Relaxed structures: C2/c Bi2Se3O10(100) on P42/nmc HfO2(100)

2 cells of Bi2Se3O10(100) on 6 of HfO2(100), with [010] along [010]; the film is strained by −3.7% and −3.9% in the plane and +3.5% along its normal. The learned potential PET-MAD placed the film on the substrate, for up to three pairs of terminations. DFT then relaxed up to 6 Å on each side of the interface, with the rest of the substrate held and the rest of the film rigid, and the same atoms of each slab alone.

The strained slab of C2/c Bi2Se3O10(100) alone (24 Bi, 120 O and 36 Se atoms), relaxed in r2SCAN+rVV10:
180
Lattice="7.1284 0 0 0 15.4569 0 0 0 38.4" pbc="T T F"
O 2.366 1.383 7.149
O 2.99 9.086 7.564
O 0.709 7.584 8.024
O 7.082 0.383 8.083
Se 1.551 0.543 8.232
Se 1.599 8.891 8.339
O 0.709 10.299 8.513
O 2.29 14.535 8.657
O 1.801 1.306 9.802
O 7.04 4.454 9.804
O 6.651 12.242 9.811
Se 5.124 2.183 9.949
Se 5.098 9.833 9.855
Se 6.085 13.816 9.913
Se 6.383 5.996 9.975
O 1.985 8.808 10.049
O 4.596 0.6 10.102
O 4.739 8.186 10.071
Bi 1.095 10.903 10.746
O 3.96 3.095 10.814
Bi 3.01 7.003 10.842
O 3.962 10.704 10.78
O 0.131 14.546 10.948
Bi 2.798 14.901 10.883
O 0.375 6.746 11.044
Bi 1.234 3.093 11.114
O 6.342 9.824 11.111
O 5.14 5.784 11.208
O 4.851 13.623 11.155
O 6.309 2.166 11.258
O 2.682 12.812 12.449
O 2.73 5.161 12.536
O 1.264 1.215 12.572
O 3.569 8.056 12.625
O 1.147 9.082 12.64
Bi 4.643 11.735 12.738
O 0.202 12.025 12.703
O 3.726 0.429 12.844
Bi 4.698 3.999 12.842
Bi 6.501 7.805 12.832
Bi 6.475 0.033 12.871
O 0.272 4.26 12.874
O 2.868 2.826 13.534
O 2.952 10.479 13.551
O 1.054 6.665 13.744
Se 2.486 8.887 13.722
Se 1.421 12.684 13.683
O 1.073 14.349 13.684
Se 2.562 1.179 13.801
Se 1.481 5.035 13.803
O 5.58 6.031 14.25
O 5.58 13.759 14.25
O 5.45 2.163 14.258
O 5.45 9.892 14.258
O 0.146 0.757 15.364
O 3.77 4.615 15.363
O 0.146 8.486 15.364
O 3.77 12.343 15.363
Se 6.368 2.09 15.634
Se 4.671 5.952 15.631
Se 6.368 9.818 15.634
Se 4.671 13.681 15.631
O 0.146 3.424 15.903
O 3.76 7.283 15.903
O 0.146 11.152 15.903
O 3.76 15.011 15.903
O 5.449 2.021 17.011
O 5.591 5.883 17.006
O 5.449 9.75 17.011
O 5.591 13.611 17.006
O 2.866 1.454 17.526
Se 2.496 3.092 17.498
O 1.04 5.316 17.531
Se 1.409 6.953 17.499
O 2.866 9.183 17.526
Se 2.496 10.82 17.498
O 1.04 13.044 17.531
Se 1.409 14.682 17.499
Bi 4.568 0.26 18.417
Bi 6.465 4.123 18.417
Bi 4.568 7.989 18.417
Bi 6.465 11.852 18.417
O 3.71 3.79 18.499
O 0.195 7.654 18.499
O 3.71 11.519 18.499
O 0.195 15.383 18.499
O 1.27 2.999 18.771
O 2.636 6.86 18.772
O 1.27 10.728 18.771
O 2.636 14.589 18.772
O 6.2 2.126 20.011
O 4.834 5.986 20.005
O 6.2 9.855 20.011
O 4.834 13.714 20.005
O 3.761 1.328 20.282
O 0.146 5.197 20.28
O 3.761 9.057 20.282
O 0.146 12.925 20.28
Bi 1.002 0.995 20.363
Bi 2.9 4.863 20.358
Bi 1.002 8.723 20.363
Bi 2.9 12.592 20.358
Se 4.972 2.031 21.283
O 4.596 3.666 21.256
Se 6.059 5.893 21.281
O 6.429 7.53 21.257
Se 4.972 9.759 21.283
O 4.596 11.394 21.256
Se 6.059 13.621 21.281
O 6.429 15.259 21.257
O 2.016 3.105 21.767
O 1.886 6.966 21.775
O 2.016 10.834 21.767
O 1.886 14.695 21.775
O 0.206 1.689 22.88
O 3.711 5.56 22.882
O 0.206 9.418 22.88
O 3.711 13.289 22.882
Se 1.107 3.027 23.149
Se 1.107 10.755 23.149
Se 2.804 6.893 23.151
Se 2.804 14.621 23.151
O 3.711 0.499 23.421
O 0.195 4.357 23.421
O 3.711 8.227 23.421
O 0.195 12.086 23.421
O 2.027 2.957 24.523
O 1.885 6.824 24.529
O 2.027 10.686 24.523
O 1.885 14.553 24.529
Se 5.975 0.09 25.078
Se 4.966 3.909 25.084
O 6.372 6.17 25.051
Se 5.975 7.819 25.078
Se 4.966 11.638 25.084
O 6.372 13.898 25.051
O 4.519 2.312 25.332
O 4.519 10.04 25.332
Bi 0.964 5.064 25.893
Bi 0.964 12.793 25.893
Bi 2.729 1.11 26.012
Bi 2.729 8.839 26.012
O 0.05 0.767 26.06
O 6.343 3.724 26.115
O 0.05 8.495 26.06
O 6.343 11.453 26.115
O 3.9 4.747 26.173
O 3.9 12.475 26.173
O 4.684 7.652 26.286
O 4.684 15.38 26.286
O 1.183 2.828 27.585
O 2.318 6.941 27.556
O 1.183 10.556 27.585
O 2.318 14.67 27.556
O 7.081 5.956 27.748
O 7.081 13.684 27.748
O 3.53 1.988 28.012
Bi 6.322 1.964 27.961
Bi 4.433 5.851 27.95
O 3.53 9.716 28.012
Bi 6.322 9.693 27.961
Bi 4.433 13.58 27.95
O 5.366 3.986 28.735
O 2.706 4.538 28.68
O 5.366 11.714 28.735
O 2.706 12.267 28.68
Se 1.097 6.656 28.828
Se 1.097 14.384 28.828
Se 2.378 2.897 28.893
Se 2.378 10.625 28.893
O 0.488 0.454 29.073
O 0.488 8.183 29.073
O 6.913 2.698 30.193
O 6.913 10.426 30.193
Se 5.827 3.946 30.418
Se 5.827 11.675 30.418
O 6.477 5.399 30.724
O 6.477 13.127 30.724
O 4.527 3.528 31.27
O 4.527 11.256 31.27
